Relaxed structures: Fm-3m KI(100) on I4/mmm Ca4As2O(001)

4 cells of KI(100) on 5 of Ca4As2O(001), with [01-1] along [2-10]; the film is strained by +2.1% and +2.1% in the plane and −0.2% along its normal. The learned potential PET-MAD placed the film on the substrate, for up to three pairs of terminations. DFT then relaxed up to 6 Å on each side of the interface, with the rest of the substrate held and the rest of the film rigid, and the same atoms of each slab alone.

The interface (30 As, 60 Ca, 24 I, 24 K and 15 O atoms), relaxed in r2SCAN+rVV10:
153
Lattice="4.5304 9.0607 0 -9.0607 4.5304 0 0 0 56" pbc="T T F"
Ca 0.002 0.004 7.449
Ca -4.529 4.535 7.449
Ca 0.001 4.535 7.449
Ca -4.529 9.065 7.449
Ca 0.002 9.065 7.449
As -2.268 2.263 7.854
As -6.798 6.793 7.854
As -2.268 6.793 7.854
As 2.263 6.793 7.854
As -2.268 11.324 7.854
O -4.531 4.529 9.919
O -0.001 4.529 9.919
O -4.531 9.06 9.919
O -0.001 9.06 9.919
O 4.53 9.06 9.919
Ca -0.003 2.265 9.969
Ca -6.798 4.53 9.966
Ca -2.268 4.53 9.966
Ca 2.263 4.53 9.966
Ca -4.533 6.795 9.969
Ca -0.003 6.795 9.969
Ca -2.268 9.061 9.966
Ca 2.263 9.061 9.966
Ca -4.533 11.326 9.969
Ca -0.003 11.326 9.969
As -2.265 2.265 12.067
As -6.796 6.795 12.067
As -2.265 6.795 12.067
As 2.265 6.795 12.067
As -2.265 11.326 12.067
Ca 0 0 12.596
Ca -4.53 4.53 12.596
Ca 0 4.53 12.596
Ca -4.53 9.061 12.596
Ca 0 9.061 12.596
Ca -2.265 2.265 15.012
Ca -6.796 6.795 15.012
Ca -2.265 6.795 15.012
Ca 2.265 6.795 15.012
Ca -2.265 11.326 15.012
As 0 0 15.541
As -4.53 4.53 15.541
As 0 4.53 15.541
As -4.53 9.061 15.541
As 0 9.061 15.541
Ca -4.53 2.265 17.644
O -2.265 2.265 17.644
Ca 0 2.265 17.644
Ca -6.796 4.53 17.644
Ca -2.265 4.53 17.644
Ca 2.265 4.53 17.644
O -6.796 6.795 17.644
Ca -4.53 6.795 17.644
O -2.265 6.795 17.644
Ca 0 6.795 17.644
O 2.265 6.795 17.644
Ca -2.265 9.061 17.644
Ca 2.265 9.061 17.644
Ca -4.53 11.326 17.644
O -2.265 11.326 17.644
As 0 0 19.746
As -4.53 4.53 19.746
As 0 4.53 19.746
As -4.53 9.061 19.746
As 0 9.061 19.746
Ca -2.265 2.265 20.275
Ca -6.796 6.795 20.275
Ca -2.265 6.795 20.275
Ca 2.265 6.795 20.275
Ca -2.265 11.326 20.275
Ca 0 0 22.691
Ca -4.53 4.53 22.691
Ca 0 4.53 22.691
Ca -4.53 9.061 22.691
Ca 0 9.061 22.691
As -2.265 2.265 23.22
As -6.796 6.795 23.22
As -2.265 6.795 23.22
As 2.265 6.795 23.22
As -2.265 11.326 23.22
O -0.002 0.002 25.323
Ca -0.01 2.275 25.273
Ca -6.787 4.542 25.278
Ca 2.254 9.05 25.271
Ca -4.519 11.316 25.276
Ca -2.291 4.527 25.36
O -0.021 4.517 25.396
O -4.541 4.553 25.393
Ca -4.53 6.82 25.359
Ca 0.004 6.766 25.354
O 0.011 9.036 25.395
Ca -6.791 9.059 25.403
O -4.504 9.069 25.389
Ca -2.237 9.061 25.35
Ca -0.003 11.325 25.404
As -2.297 2.198 27.446
As -6.863 6.818 27.449
As 2.34 6.768 27.434
As -2.247 11.4 27.438
As -2.257 6.793 27.513
Ca -0.015 0.008 27.678
Ca -0.121 4.363 27.906
Ca -4.698 4.658 27.909
Ca 0.165 8.913 27.904
Ca -4.375 9.227 27.907
K -4.324 2.235 31.009
K -2.18 6.733 30.962
K -6.714 8.952 31.01
I -0.867 3.447 31.11
I -5.449 5.423 31.11
I 1.09 8.044 31.108
I -3.491 9.979 31.104
K -4.389 13.453 31.281
I 0.107 11.258 34.549
K -1.024 3.357 34.575
K -5.521 5.592 34.577
I -2.16 6.717 34.559
K 1.2 7.854 34.566
I -6.69 8.986 34.55
K -3.287 10.078 34.568
I -4.423 13.516 34.63
I -1.02 3.32 38.059
I -5.55 5.585 38.059
K -2.152 6.718 38.059
I 1.246 7.85 38.059
K -6.682 8.983 38.059
I -3.285 10.116 38.059
K 0.113 11.248 38.059
K -4.417 13.513 38.059
K -1.02 3.32 41.557
K -5.55 5.585 41.557
I -2.152 6.718 41.557
K 1.246 7.85 41.557
I -6.682 8.983 41.557
K -3.285 10.116 41.557
I 0.113 11.248 41.557
I -4.417 13.513 41.557
I -1.025 3.32 45.046
I -5.555 5.585 45.046
I 1.241 7.85 45.046
I -3.29 10.115 45.046
K -2.141 6.726 45.062
K -6.671 8.991 45.062
K 0.125 11.256 45.062
K -4.406 13.521 45.062
K -1.018 3.321 48.52
K -5.548 5.586 48.52
K 1.247 7.851 48.52
K -3.283 10.116 48.52
I -2.152 6.718 48.561
I -6.682 8.983 48.561
I 0.113 11.248 48.561
I -4.417 13.513 48.561

The strained slab of Fm-3m KI(100) alone (24 I and 24 K atoms), relaxed in r2SCAN+rVV10:
48
Lattice="4.5304 9.0607 0 -9.0607 4.5304 0 0 0 30.72" pbc="T T F"
I -0.999 3.319 6.615
I -5.543 5.575 6.614
I 1.255 7.857 6.612
I -3.282 10.119 6.609
K -2.142 6.714 6.683
K -6.671 8.982 6.682
K 0.126 11.242 6.678
K -4.406 13.506 6.673
K -1.014 3.321 10.105
K -5.544 5.584 10.102
I -2.149 6.72 10.133
K 1.249 7.846 10.101
I -6.676 8.986 10.135
K -3.276 10.112 10.101
I 0.117 11.25 10.136
I -4.414 13.516 10.127
I -1.013 3.317 13.61
I -5.544 5.582 13.61
K -2.146 6.714 13.61
I 1.252 7.847 13.61
K -6.676 8.98 13.61
I -3.278 10.112 13.61
K 0.119 11.245 13.61
K -4.411 13.51 13.61
K -1.013 3.317 17.108
K -5.544 5.582 17.108
I -2.146 6.714 17.108
K 1.252 7.847 17.108
I -6.676 8.98 17.108
K -3.278 10.112 17.108
I 0.119 11.245 17.108
I -4.411 13.51 17.108
I -1.018 3.317 20.598
I -5.549 5.582 20.598
K -2.134 6.723 20.613
I 1.247 7.847 20.598
K -6.665 8.988 20.613
I -3.283 10.112 20.598
K 0.131 11.253 20.613
K -4.4 13.518 20.613
K -1.012 3.317 24.071
K -5.542 5.582 24.071
I -2.145 6.714 24.111
K 1.253 7.848 24.071
I -6.676 8.979 24.111
K -3.277 10.113 24.071
I 0.12 11.245 24.111
I -4.411 13.51 24.111
